Relaxed point defects in GaSc3O6 (Ia-3)

Each is one defect in a periodic cell, named by the atoms that it adds and removes. Nearby atoms may have rearranged, and its site needn't be the most stable one. Unless it was free, the lattice is the bulk crystal's, which may come from another functional.

O in place of one Ga atom (Ga7O49Sc24, charge -3), loosely relaxed in r2SCAN:
80
Lattice="0 0 -9.6992 0 9.6992 0 9.6992 0 0" pbc="T T T"
Sc 2.394 4.512 -9.681
Sc 4.829 2.48 -9.361
Sc 0.027 7.292 -9.332
O 3.565 1.048 -8.854
O 0.861 3.581 -8.682
O 8.656 1.538 -8.582
O 6.49 3.702 -8.608
O 1.569 6.097 -8.594
O 5.973 6.421 -8.556
O 8.137 8.535 -8.642
O 3.738 8.076 -8.545
O 3.826 4.001 -8.42
O 6.084 1.134 -8.173
O 8.535 5.97 -8.156
O 1.155 8.676 -8.18
Sc 4.503 0.041 -7.332
Ga 7.272 2.45 -7.305
Sc 5.21 4.857 -7.314
Ga 2.431 7.295 -7.289
Ga 7.256 7.259 -7.291
Sc 9.278 9.676 -7.317
Sc 0.359 4.842 -7.24
O 1.216 1.167 -6.426
O 8.467 3.751 -6.422
O 3.687 5.914 -6.385
O 6.005 8.593 -6.449
O 8.041 1.196 -6.028
O 5.903 3.355 -6.025
O 1.128 6.514 -6.035
O 8.503 8.071 -6.049
O 3.29 8.495 -5.982
O 4.056 1.284 -5.861
O 6.384 6.032 -5.942
O 1.246 3.863 -5.668
O 0.628 0.086 -5.572
Sc 9.691 2.402 -5.19
Sc 4.836 7.284 -5.249
Sc 7.276 4.507 -4.883
Sc 2.406 5.237 -4.857
Sc 7.258 9.349 -4.908
Sc 2.539 0.366 -4.835
Sc 4.883 2.423 -4.489
Sc 0.067 7.382 -4.527
O 3.359 3.712 -3.824
O 8.183 6.062 -3.799
O 6.449 1.182 -3.743
O 8.595 3.309 -3.697
O 3.79 6.419 -3.68
O 5.952 8.176 -3.703
O 1.677 8.54 -3.655
O 1.18 1.628 -3.64
O 6.053 3.793 -3.303
O 1.172 6.012 -3.307
O 8.562 8.656 -3.335
O 3.719 1.129 -3.215
Sc 9.356 4.871 -2.483
Ga 7.306 7.303 -2.456
Sc 0.422 0.045 -2.44
Sc 5.245 0.034 -2.411
Ga 7.295 2.45 -2.44
Ga 2.452 2.464 -2.441
Sc 4.491 4.86 -2.448
Ga 2.455 7.293 -2.408
O 1.184 3.775 -1.651
O 8.547 1.113 -1.592
O 6.041 5.961 -1.569
O 3.724 8.61 -1.548
O 5.983 1.596 -1.191
O 3.747 3.315 -1.247
O 8.633 6.419 -1.194
O 1.089 8.171 -1.165
O 1.54 1.192 -1.065
O 8.154 3.717 -1.145
O 3.296 6.04 -1.123
O 6.427 8.547 -1.106
Sc 0.019 2.477 -0.387
Sc 4.851 7.267 -0.376
Sc 7.297 0.415 -0.022
Sc 7.317 5.228 -0.006
Sc 2.456 9.356 -0.003

O in place of one Ga atom (Ga7O49Sc24, charge -5), loosely relaxed in r2SCAN:
80
Lattice="0 0 -9.6992 0 9.6992 0 9.6992 0 0" pbc="T T T"
Sc 7.352 5.207 -9.692
Sc 4.839 2.468 -9.39
Sc 0.025 7.323 -9.339
O 3.571 1.047 -8.895
O 0.842 3.623 -8.712
O 8.697 1.522 -8.598
O 6.486 3.693 -8.625
O 1.584 6.105 -8.597
O 5.983 6.412 -8.554
O 3.752 8.088 -8.561
O 8.181 8.55 -8.626
O 3.835 4.008 -8.447
O 6.084 1.13 -8.225
O 8.541 5.968 -8.16
O 1.177 8.668 -8.175
Ga 7.286 2.448 -7.36
Sc 4.515 0.053 -7.342
Sc 5.205 4.86 -7.305
Ga 2.445 7.306 -7.304
Ga 7.251 7.287 -7.307
Sc 0.367 4.863 -7.228
Sc 9.404 0.022 -7.12
O 1.213 1.188 -6.494
O 8.472 3.751 -6.462
O 6.021 8.617 -6.45
O 3.691 5.936 -6.398
O 7.963 1.224 -6.112
O 5.893 3.354 -6.051
O 8.498 7.98 -6.083
O 1.145 6.563 -6.031
O 3.286 8.517 -6.018
O 4.018 1.309 -5.899
O 6.365 6.025 -5.941
O 1.217 3.923 -5.636
Sc 0.018 2.319 -5.252
Sc 4.867 7.335 -5.252
Sc 2.381 0.432 -4.994
Sc 7.296 4.48 -4.905
Sc 2.396 5.278 -4.856
Sc 7.452 9.373 -4.82
O 9.557 9.691 -4.734
Sc 4.886 2.396 -4.51
Sc 0.062 7.489 -4.512
O 3.396 3.74 -3.856
O 6.474 1.177 -3.75
O 8.176 5.992 -3.809
O 1.275 1.734 -3.687
O 8.598 3.269 -3.72
O 3.822 6.425 -3.687
O 5.975 8.175 -3.699
O 1.786 8.55 -3.678
O 6.056 3.785 -3.318
O 1.18 6.046 -3.301
O 3.757 1.136 -3.243
O 8.492 8.448 -3.053
Sc 0.373 0.074 -2.626
Ga 7.309 2.449 -2.457
Ga 2.495 2.461 -2.458
Sc 4.502 4.863 -2.48
Sc 9.373 4.852 -2.518
Sc 5.254 0.019 -2.429
Ga 7.272 7.213 -2.412
Ga 2.461 7.314 -2.41
O 1.212 3.786 -1.659
O 8.558 1.119 -1.618
O 6.053 5.934 -1.554
O 3.73 8.613 -1.54
O 3.768 3.324 -1.266
O 6.005 1.592 -1.208
O 8.167 3.695 -1.152
O 8.67 6.33 -1.16
O 1.087 8.177 -1.185
O 1.552 1.188 -1.14
O 3.304 6.041 -1.139
O 6.375 8.533 -1.046
Sc 0.046 2.454 -0.408
Sc 4.845 7.269 -0.366
Sc 7.343 0.387 -0.015
Sc 2.389 4.527 0
Sc 2.429 9.368 -0.037

O in place of one Ga atom (Ga7O49Sc24, charge -2, atomic moments summing to 0.9 μB), loosely relaxed in r2SCAN:
80
Lattice="0 0 -9.6992 0 9.6992 0 9.6992 0 0" pbc="T T T"
Sc 7.274 0.377 -9.693
Sc 2.387 4.486 -9.697
Sc 0.01 7.293 -9.358
Sc 4.823 2.457 -9.344
O 3.557 1.018 -8.854
O 0.842 3.571 -8.677
O 6.505 3.682 -8.587
O 1.545 6.078 -8.612
O 5.976 6.41 -8.56
O 3.736 8.053 -8.557
O 8.14 8.511 -8.635
O 8.648 1.518 -8.532
O 3.833 4.015 -8.425
O 8.515 5.96 -8.166
O 1.159 8.64 -8.188
O 6.071 1.112 -8.147
Sc 4.487 0.008 -7.335
Ga 7.265 2.416 -7.288
Sc 0.278 4.874 -7.335
Sc 5.24 4.853 -7.318
Ga 2.426 7.265 -7.306
Ga 7.263 7.276 -7.296
Sc 9.331 9.673 -7.275
O 8.536 3.716 -6.366
O 3.721 5.945 -6.41
O 6.019 8.573 -6.442
O 2.602 3.391 -6.28
O 0.994 0.828 -6.123
O 8.029 1.135 -5.974
O 5.919 3.319 -6.02
O 1.115 6.364 -6.036
O 8.587 8.107 -6.032
O 3.262 8.46 -5.991
O 4.03 1.238 -5.851
O 6.422 6.02 -5.947
O 1.344 3.661 -5.758
Sc 4.847 7.283 -5.259
Sc 9.584 2.233 -5.174
Sc 2.464 0.333 -4.874
Sc 7.262 4.469 -4.856
Sc 2.507 5.238 -4.877
Sc 7.231 9.296 -4.87
Sc 4.856 2.383 -4.479
Sc 0.029 7.276 -4.506
O 3.3 3.678 -3.787
O 8.161 6.012 -3.776
O 6.422 1.143 -3.731
O 8.581 3.264 -3.681
O 3.776 6.384 -3.708
O 5.927 8.14 -3.686
O 1.572 8.505 -3.747
O 1.101 1.546 -3.634
O 6.025 3.754 -3.299
O 1.175 5.932 -3.329
O 8.535 8.601 -3.325
O 3.673 1.112 -3.212
Sc 9.345 4.823 -2.461
Sc 5.207 0.013 -2.399
Ga 2.414 2.406 -2.416
Ga 7.264 2.412 -2.418
Sc 4.465 4.812 -2.428
Ga 2.42 7.257 -2.443
Ga 7.275 7.269 -2.437
Sc 0.38 9.693 -2.419
O 8.52 1.068 -1.561
O 1.162 3.722 -1.636
O 6.016 5.922 -1.57
O 3.686 8.562 -1.584
O 5.959 1.565 -1.171
O 3.73 3.278 -1.227
O 8.616 6.387 -1.193
O 1.085 8.127 -1.196
O 1.514 1.15 -1.054
O 8.135 3.677 -1.132
O 3.27 6.008 -1.145
O 6.395 8.52 -1.094
Sc 9.695 2.435 -0.372
Sc 4.827 7.233 -0.383
Sc 7.286 5.204 -0.023
Sc 2.454 9.324 -0.014

O in place of one Ga atom (Ga7O49Sc24, charge -4, atomic moments summing to 0.9 μB), loosely relaxed in r2SCAN:
80
Lattice="0 0 -9.6992 0 9.6992 0 9.6992 0 0" pbc="T T T"
Sc 2.394 4.529 -9.691
Sc 4.834 2.469 -9.383
Sc 0.028 7.312 -9.351
O 3.552 1.058 -8.865
O 0.863 3.593 -8.694
O 8.701 1.51 -8.601
O 6.489 3.697 -8.629
O 1.578 6.108 -8.602
O 5.981 6.414 -8.56
O 3.747 8.091 -8.557
O 8.16 8.538 -8.648
O 3.832 4.002 -8.44
O 6.082 1.128 -8.228
O 8.541 5.961 -8.174
O 1.163 8.68 -8.18
Ga 7.272 2.455 -7.357
Sc 4.513 0.052 -7.341
Sc 5.202 4.859 -7.314
Ga 2.443 7.306 -7.3
Ga 7.249 7.264 -7.308
Sc 0.366 4.852 -7.239
Sc 9.304 9.676 -7.22
O 8.472 3.75 -6.451
O 3.689 5.931 -6.401
O 6.025 8.618 -6.445
O 1.118 1.01 -6.31
O 7.961 1.218 -6.123
O 5.894 3.358 -6.051
O 8.509 7.996 -6.098
O 1.142 6.54 -6.035
O 3.295 8.517 -6.005
O 4.005 1.317 -5.899
O 6.372 6.028 -5.95
O 1.243 3.877 -5.667
Sc 4.86 7.317 -5.255
Sc 9.689 2.363 -5.204
Sc 2.481 0.407 -4.882
Sc 7.288 4.496 -4.905
Sc 2.406 5.257 -4.862
Sc 7.394 9.374 -4.868
O 9.57 0.032 -4.725
Sc 4.893 2.412 -4.512
Sc 0.077 7.455 -4.522
O 6.477 1.179 -3.762
O 3.397 3.734 -3.848
O 8.184 6.018 -3.817
O 1.278 1.732 -3.66
O 8.597 3.289 -3.71
O 3.819 6.422 -3.69
O 5.979 8.178 -3.712
O 1.784 8.544 -3.673
O 6.063 3.789 -3.319
O 1.183 6.036 -3.313
O 3.763 1.133 -3.241
O 8.523 8.502 -3.14
Sc 0.409 0.088 -2.576
Ga 7.307 2.451 -2.454
Sc 4.508 4.869 -2.477
Sc 9.373 4.869 -2.508
Sc 5.266 0.022 -2.43
Ga 2.498 2.481 -2.447
Ga 7.286 7.242 -2.438
Ga 2.469 7.306 -2.41
O 8.564 1.124 -1.622
O 1.208 3.799 -1.648
O 6.054 5.951 -1.569
O 3.739 8.62 -1.543
O 3.77 3.33 -1.262
O 6.001 1.595 -1.211
O 8.169 3.704 -1.154
O 8.656 6.367 -1.184
O 1.091 8.184 -1.187
O 1.559 1.197 -1.12
O 3.31 6.047 -1.136
O 6.406 8.536 -1.079
Sc 0.046 2.466 -0.41
Sc 4.854 7.278 -0.372
Sc 7.331 0.398 -0.036
Sc 7.343 5.215 -0.008
Sc 2.441 9.368 -0.033

Sc in place of one O atom (Ga8O47Sc25, charge +1), loosely relaxed in r2SCAN:
80
Lattice="0 0 -9.6992 0 9.6992 0 9.6992 0 0" pbc="T T T"
Sc 4.912 2.51 -9.671
Sc 2.411 4.514 -9.681
Sc 0.025 7.288 -9.349
O 3.706 1.051 -8.77
O 1.497 6.009 -8.591
O 6.001 6.484 -8.577
O 3.683 7.958 -8.596
O 8.175 8.52 -8.61
O 8.705 1.496 -8.547
O 6.446 3.655 -8.534
O 1.048 3.355 -8.443
O 3.879 3.941 -8.406
O 1.191 8.647 -8.163
O 6.101 1.128 -8.064
O 8.512 5.951 -8.147
Ga 7.48 2.411 -7.398
Sc 4.604 9.332 -7.421
Sc 5.237 5.074 -7.346
Ga 2.367 7.247 -7.281
Ga 7.346 7.264 -7.266
Sc 4.612 2.314 -7.152
Sc 0.271 4.887 -7.221
Sc 9.342 9.651 -7.246
Ga 2.091 2.516 -6.966
O 8.383 3.742 -6.377
O 3.654 5.935 -6.395
O 6.079 8.501 -6.419
O 1.047 1.02 -6.224
O 8.075 1.167 -5.977
O 1.077 6.442 -6.021
O 8.614 8.148 -6.005
O 3.309 8.514 -6.013
O 5.631 3.454 -5.898
O 6.412 6.036 -5.932
O 1.204 3.779 -5.712
Sc 4.835 7.26 -5.182
Sc 9.561 2.371 -5.091
Sc 2.476 0.333 -4.863
Sc 7.238 9.346 -4.865
Sc 7.192 4.499 -4.809
Sc 2.388 5.223 -4.837
Sc 9.696 7.295 -4.467
Sc 4.871 2.398 -4.245
O 3.258 3.68 -3.783
O 8.139 6.018 -3.759
O 1.583 8.535 -3.766
O 6.472 1.163 -3.69
O 3.736 6.411 -3.69
O 5.944 8.131 -3.68
O 1.092 1.552 -3.638
O 8.558 3.317 -3.625
O 3.668 1.065 -3.272
O 1.156 5.963 -3.285
O 8.537 8.626 -3.297
O 6.029 3.761 -3.207
Ga 2.366 2.442 -2.453
Sc 4.447 4.887 -2.467
Ga 7.345 2.405 -2.397
Sc 9.334 4.862 -2.416
Ga 2.407 7.281 -2.424
Ga 7.297 7.275 -2.432
Sc 5.236 9.646 -2.429
Sc 0.397 9.693 -2.415
O 6.016 5.916 -1.56
O 3.694 8.587 -1.57
O 8.587 1.081 -1.517
O 1.153 3.77 -1.531
O 3.708 3.307 -1.29
O 6.034 1.504 -1.212
O 8.61 6.405 -1.168
O 1.114 8.157 -1.169
O 1.587 1.184 -1.051
O 3.27 6.01 -1.126
O 6.415 8.516 -1.091
O 8.165 3.668 -1.047
Sc 0.052 2.428 -0.353
Sc 4.841 7.233 -0.436
Sc 7.334 0.328 -0.012
Sc 7.297 5.219 -0.015
Sc 2.476 9.354 -0.009

Sc in place of one O atom (Ga8O47Sc25, charge +3), loosely relaxed in r2SCAN:
80
Lattice="0 0 -9.6992 0 9.6992 0 9.6992 0 0" pbc="T T T"
Sc 4.947 2.483 -9.656
Sc 2.391 4.439 -9.693
Sc 2.455 9.348 -9.693
Sc 9.671 7.26 -9.382
O 3.728 1.02 -8.791
O 1.42 5.927 -8.667
O 5.968 6.461 -8.553
O 8.149 8.486 -8.604
O 8.688 1.45 -8.546
O 6.427 3.645 -8.519
O 3.659 7.959 -8.502
O 0.963 3.339 -8.448
O 3.848 3.892 -8.35
O 8.477 5.921 -8.16
O 6.09 1.123 -8.079
O 1.185 8.576 -8.134
Ga 2.279 7.075 -7.46
Sc 4.786 9.317 -7.549
Ga 7.454 2.367 -7.411
Sc 5.202 5.032 -7.351
Ga 7.345 7.218 -7.272
Sc 0.19 4.849 -7.215
Sc 9.317 9.606 -7.239
Sc 4.433 2.258 -7.096
Ga 1.936 2.517 -7.001
O 8.327 3.685 -6.366
O 3.659 6.18 -6.401
O 6.051 8.407 -6.362
O 1.014 0.976 -6.191
O 1.082 6.416 -6.066
O 8.038 1.112 -5.979
O 8.588 8.094 -6.005
O 5.487 3.404 -5.877
O 6.428 5.932 -5.927
O 4.17 0.64 -5.838
O 1.14 3.774 -5.691
Sc 9.509 2.335 -5.081
Sc 5.029 7.101 -5.083
Sc 7.17 4.414 -4.782
Sc 2.383 5.21 -4.838
Sc 7.26 9.305 -4.827
Sc 2.387 0.43 -4.735
Sc 9.687 7.246 -4.489
Sc 4.862 2.347 -4.208
O 3.24 3.636 -3.789
O 8.121 5.963 -3.772
O 1.655 8.5 -3.845
O 6.436 1.11 -3.688
O 3.751 6.372 -3.685
O 1.063 1.538 -3.609
O 8.526 3.266 -3.613
O 5.976 8.1 -3.626
O 1.158 5.939 -3.304
O 8.565 8.571 -3.299
O 3.634 1.074 -3.168
O 5.986 3.687 -3.189
Ga 2.351 2.428 -2.403
Ga 7.325 2.36 -2.388
Sc 4.422 4.841 -2.445
Sc 9.323 4.824 -2.426
Ga 2.404 7.237 -2.408
Ga 7.302 7.232 -2.404
Sc 5.213 9.604 -2.385
Sc 0.382 9.652 -2.396
O 5.989 5.88 -1.552
O 8.575 1.034 -1.536
O 1.137 3.736 -1.53
O 3.673 8.54 -1.533
O 3.708 3.279 -1.256
O 6.031 1.464 -1.207
O 8.59 6.366 -1.181
O 1.103 8.127 -1.181
O 8.137 3.633 -1.054
O 3.246 5.967 -1.103
O 6.388 8.474 -1.055
O 1.553 1.154 -1.025
Sc 0.006 2.394 -0.361
Sc 4.819 7.179 -0.422
Sc 7.35 0.289 -0.037
Sc 7.269 5.178 -0.02

Sc in place of one O atom (Ga8O47Sc25, charge +5), loosely relaxed in r2SCAN:
80
Lattice="0 0 -9.6992 0 9.6992 0 9.6992 0 0" pbc="T T T"
Sc 7.353 5.233 -9.616
Sc 9.681 7.282 -9.362
O 3.681 8.047 -8.654
O 8.177 8.56 -8.658
O 5.498 0.942 -8.621
O 8.55 1.5 -8.627
O 1.546 5.999 -8.646
O 1.037 3.28 -8.5
O 6.036 6.581 -8.492
O 6.543 3.594 -8.319
O 3.743 3.518 -8.206
O 1.202 8.63 -8.213
O 8.568 5.985 -8.112
Ga 7.897 2.652 -7.369
Sc 4.51 9.308 -7.374
Sc 5.098 2.377 -7.308
Sc 0.399 4.96 -7.26
Sc 5.246 5.154 -7.275
Ga 2.368 7.249 -7.314
Ga 7.36 7.343 -7.272
Sc 9.373 9.691 -7.336
Ga 2.21 2.561 -7.166
O 3.661 5.963 -6.46
O 1.163 1.142 -6.422
O 6.057 8.657 -6.425
O 8.577 3.932 -6.263
O 3.756 1.44 -6.233
O 8.645 8.225 -6.065
O 8.149 1.3 -6.041
O 1.111 6.447 -6.039
O 3.297 8.472 -5.978
O 1.519 3.732 -5.893
O 6.423 6.104 -5.932
O 5.662 3.551 -5.835
Sc 4.865 7.283 -5.161
Sc 0.011 2.472 -5.115
Sc 2.41 0.295 -4.892
Sc 2.424 5.247 -4.854
Sc 7.293 9.418 -4.915
Sc 7.186 4.557 -4.762
Sc 9.698 7.282 -4.533
Sc 4.812 2.462 -4.307
O 6.389 1.189 -3.856
O 3.2 3.651 -3.751
O 1.555 8.504 -3.8
O 1.082 1.527 -3.68
O 8.096 6.073 -3.724
O 3.778 6.388 -3.706
O 6.008 8.16 -3.736
O 8.574 3.332 -3.65
O 3.65 1.016 -3.385
O 1.117 5.916 -3.35
O 8.577 8.699 -3.398
O 5.973 3.764 -3.181
Ga 7.362 2.341 -2.527
Ga 2.353 2.376 -2.454
Sc 4.332 4.829 -2.469
Ga 2.374 7.226 -2.499
Ga 7.44 7.459 -2.523
Sc 5.172 9.611 -2.506
Sc 0.383 9.693 -2.459
Sc 9.292 4.868 -2.4
O 8.547 1.039 -1.577
O 3.68 8.502 -1.628
O 1.096 3.74 -1.54
O 6.016 1.48 -1.381
O 3.628 3.186 -1.248
O 3.136 5.992 -1.182
O 8.458 6.424 -1.176
O 1.039 8.104 -1.235
O 6.37 8.339 -1.177
O 1.609 1.133 -1.034
O 8.066 3.637 -1.022
O 5.529 5.079 -0.789
Sc 9.682 2.385 -0.424
Sc 4.797 7.11 -0.4
Sc 5.343 2.983 -0.345
Sc 2.37 9.167 -0.192
Sc 7.201 0.258 -0.085
Sc 2.371 4.437 -0.051

Sc in place of one O atom (Ga8O47Sc25, charge +2, atomic moments summing to 0.6 μB), loosely relaxed in r2SCAN:
80
Lattice="0 0 -9.6992 0 9.6992 0 9.6992 0 0" pbc="T T T"
Sc 2.411 4.504 -9.671
Sc 0.023 7.275 -9.348
O 3.708 1.055 -8.765
O 8.71 1.488 -8.553
O 1.497 5.996 -8.591
O 5.999 6.497 -8.578
O 3.686 7.957 -8.607
O 8.177 8.515 -8.613
O 6.423 3.646 -8.515
O 1.088 3.317 -8.418
O 3.876 3.902 -8.373
O 1.201 8.638 -8.158
O 6.104 1.125 -8.067
O 8.513 5.942 -8.143
Sc 4.614 9.313 -7.48
Ga 7.505 2.406 -7.408
Sc 5.23 5.105 -7.345
Ga 2.363 7.254 -7.285
Ga 7.351 7.269 -7.264
Sc 9.344 9.644 -7.252
Sc 4.653 2.357 -7.185
Sc 0.282 4.882 -7.222
Ga 2.1 2.492 -6.937
O 8.381 3.744 -6.374
O 3.65 5.975 -6.405
O 6.08 8.529 -6.412
O 1.046 1.019 -6.225
O 8.082 1.163 -5.981
O 1.083 6.444 -6.022
O 8.62 8.142 -6.006
O 3.35 8.589 -6.014
O 5.596 3.463 -5.871
O 6.407 6.044 -5.933
O 1.227 3.77 -5.717
Sc 4.839 7.28 -5.18
Sc 9.553 2.378 -5.093
Sc 7.268 9.335 -4.854
Sc 2.41 0.31 -4.832
Sc 7.195 4.51 -4.807
Sc 2.388 5.235 -4.834
Sc 9.687 7.278 -4.466
Sc 4.872 2.452 -4.214
O 3.249 3.688 -3.767
O 8.133 6.013 -3.755
O 1.566 8.527 -3.767
O 6.452 1.167 -3.724
O 3.734 6.423 -3.691
O 5.951 8.134 -3.684
O 1.074 1.549 -3.633
O 8.551 3.319 -3.624
O 3.67 1.054 -3.338
O 1.156 5.959 -3.282
O 8.537 8.616 -3.292
O 6.022 3.76 -3.189
Ga 2.344 2.451 -2.456
Sc 4.44 4.907 -2.456
Ga 7.355 2.4 -2.399
Sc 9.331 4.861 -2.406
Ga 2.401 7.273 -2.414
Ga 7.297 7.27 -2.425
Sc 5.232 9.638 -2.447
Sc 0.384 9.684 -2.404
O 6.017 5.914 -1.558
O 3.688 8.59 -1.579
O 8.587 1.082 -1.52
O 1.151 3.777 -1.513
O 3.704 3.301 -1.293
O 6.036 1.492 -1.234
O 8.605 6.399 -1.163
O 1.111 8.154 -1.166
O 1.593 1.186 -1.061
O 3.271 6.006 -1.114
O 6.413 8.516 -1.099
O 8.164 3.661 -1.035
Sc 4.846 7.236 -0.45
Sc 0.058 2.425 -0.347
Sc 7.341 0.318 -0.022
Sc 4.915 2.493 -0.009
Sc 7.297 5.214 -0.01
Sc 2.468 9.355 -0.02

Sc in place of one O atom (Ga8O47Sc25, charge +4, atomic moments summing to 0.8 μB), loosely relaxed in r2SCAN:
80
Lattice="0 0 -9.6992 0 9.6992 0 9.6992 0 0" pbc="T T T"
Sc 4.858 2.42 -9.615
Sc 9.646 7.24 -9.389
O 1.423 5.918 -8.678
O 8.69 1.435 -8.575
O 5.957 6.444 -8.559
O 8.146 8.485 -8.596
O 3.452 1.155 -8.543
O 0.992 3.287 -8.534
O 3.664 8.009 -8.511
O 6.321 3.579 -8.424
O 3.735 3.842 -8.218
O 8.479 5.894 -8.168
O 6.018 1.067 -8.102
O 1.17 8.549 -8.146
Ga 2.269 7.083 -7.459
Sc 4.687 9.36 -7.458
Ga 7.532 2.375 -7.438
Ga 2.045 2.377 -7.296
Sc 5.145 5.095 -7.331
Ga 7.339 7.214 -7.269
Sc 0.247 4.83 -7.246
Sc 9.338 9.589 -7.243
Sc 4.636 2.332 -7.029
O 8.395 3.7 -6.373
O 3.654 6.249 -6.387
O 1.168 0.988 -6.31
O 6.015 8.437 -6.344
O 1.063 6.363 -6.062
O 8.106 1.135 -5.989
O 6.462 5.943 -5.953
O 8.586 8.107 -6.01
O 1.377 3.671 -5.883
O 4.169 0.819 -5.777
O 5.421 3.552 -5.756
Sc 9.619 2.375 -5.144
Sc 5.068 7.084 -5.054
Sc 7.199 4.416 -4.782
Sc 2.395 5.193 -4.841
Sc 7.274 9.326 -4.827
Sc 2.397 0.42 -4.701
Sc 9.675 7.227 -4.498
Sc 4.841 2.357 -4.148
O 8.107 5.964 -3.766
O 1.658 8.483 -3.849
O 6.441 1.119 -3.684
O 8.576 3.26 -3.653
O 3.221 3.637 -3.741
O 3.761 6.357 -3.679
O 1.055 1.513 -3.641
O 5.988 8.114 -3.626
O 1.153 5.921 -3.319
O 8.564 8.558 -3.31
O 6.018 3.689 -3.157
O 3.621 1.072 -3.133
Ga 2.343 2.43 -2.404
Ga 7.322 2.362 -2.399
Sc 4.439 4.846 -2.423
Sc 9.309 4.823 -2.43
Ga 2.401 7.227 -2.415
Ga 7.303 7.231 -2.401
Sc 0.36 9.632 -2.412
Sc 5.216 9.601 -2.386
O 8.545 1.02 -1.555
O 1.128 3.731 -1.556
O 5.984 5.887 -1.535
O 3.67 8.559 -1.521
O 5.982 1.46 -1.181
O 3.704 3.29 -1.218
O 8.567 6.35 -1.174
O 1.09 8.116 -1.186
O 1.548 1.14 -1.053
O 3.252 5.981 -1.1
O 6.396 8.471 -1.068
O 8.113 3.622 -1.049
Sc 9.689 2.379 -0.418
Sc 4.827 7.206 -0.415
Sc 7.318 0.277 -0.038
Sc 2.377 4.454 -0.029
Sc 7.251 5.162 -0.013
Sc 2.416 9.323 -0.009

Ga in place of one O atom (Ga9O47Sc24, charge +1), loosely relaxed in r2SCAN:
80
Lattice="0 0 -9.6992 0 9.6992 0 9.6992 0 0" pbc="T T T"
Sc 7.314 0.363 -9.689
Sc 2.448 9.345 -9.676
Sc 4.873 2.48 -9.44
Sc 0 7.302 -9.343
O 3.582 1.047 -8.608
O 6.481 3.68 -8.574
O 1.477 6.018 -8.6
O 3.669 7.95 -8.611
O 8.156 8.538 -8.588
O 8.662 1.527 -8.513
O 1.049 3.382 -8.462
O 3.869 4.043 -8.528
O 5.97 6.459 -8.541
O 6.058 1.126 -8.101
O 8.498 5.969 -8.14
O 1.172 8.639 -8.149
Sc 4.686 9.299 -7.488
Ga 7.318 2.408 -7.317
Sc 5.208 4.921 -7.345
Ga 2.385 7.232 -7.286
Ga 7.318 7.245 -7.254
Sc 0.249 4.924 -7.219
Sc 9.335 9.68 -7.249
Ga 2.063 2.656 -7.059
Ga 4.197 1.953 -6.645
O 8.386 3.732 -6.376
O 3.652 5.901 -6.384
O 6.102 8.49 -6.371
O 1.13 1.087 -6.299
O 5.671 3.223 -6.048
O 1.089 6.449 -6.017
O 8.627 8.142 -5.996
O 3.351 8.514 -6.028
O 8.095 1.148 -5.938
O 6.384 5.97 -5.928
O 1.222 3.796 -5.738
Sc 4.847 7.223 -5.185
Sc 9.579 2.371 -5.109
Sc 2.451 0.282 -4.86
Sc 7.225 4.488 -4.823
Sc 2.402 5.225 -4.828
Sc 7.271 9.315 -4.829
Sc 9.694 7.277 -4.465
Sc 4.943 2.401 -4.219
O 3.298 3.655 -3.807
O 8.145 5.997 -3.773
O 1.575 8.53 -3.774
O 6.486 1.149 -3.661
O 1.107 1.526 -3.653
O 3.744 6.399 -3.681
O 5.945 8.124 -3.658
O 8.563 3.289 -3.627
O 3.695 1.029 -3.352
O 1.161 5.961 -3.279
O 8.543 8.599 -3.274
O 6.041 3.771 -3.246
Ga 2.389 2.415 -2.444
Ga 7.335 2.405 -2.357
Sc 4.446 4.847 -2.441
Sc 9.333 4.847 -2.418
Ga 2.414 7.281 -2.419
Ga 7.286 7.262 -2.413
Sc 5.238 9.648 -2.388
Sc 0.39 9.691 -2.401
O 1.149 3.737 -1.561
O 6.012 5.905 -1.561
O 3.685 8.598 -1.552
O 8.578 1.077 -1.508
O 3.726 3.237 -1.284
O 5.987 1.543 -1.168
O 3.262 6.012 -1.152
O 8.605 6.401 -1.172
O 1.108 8.156 -1.168
O 8.174 3.672 -1.056
O 6.399 8.516 -1.056
O 1.578 1.173 -1.045
Sc 4.836 7.207 -0.423
Sc 0.025 2.42 -0.34
Sc 2.396 4.534 -0.039
Sc 7.276 5.215 -0.002
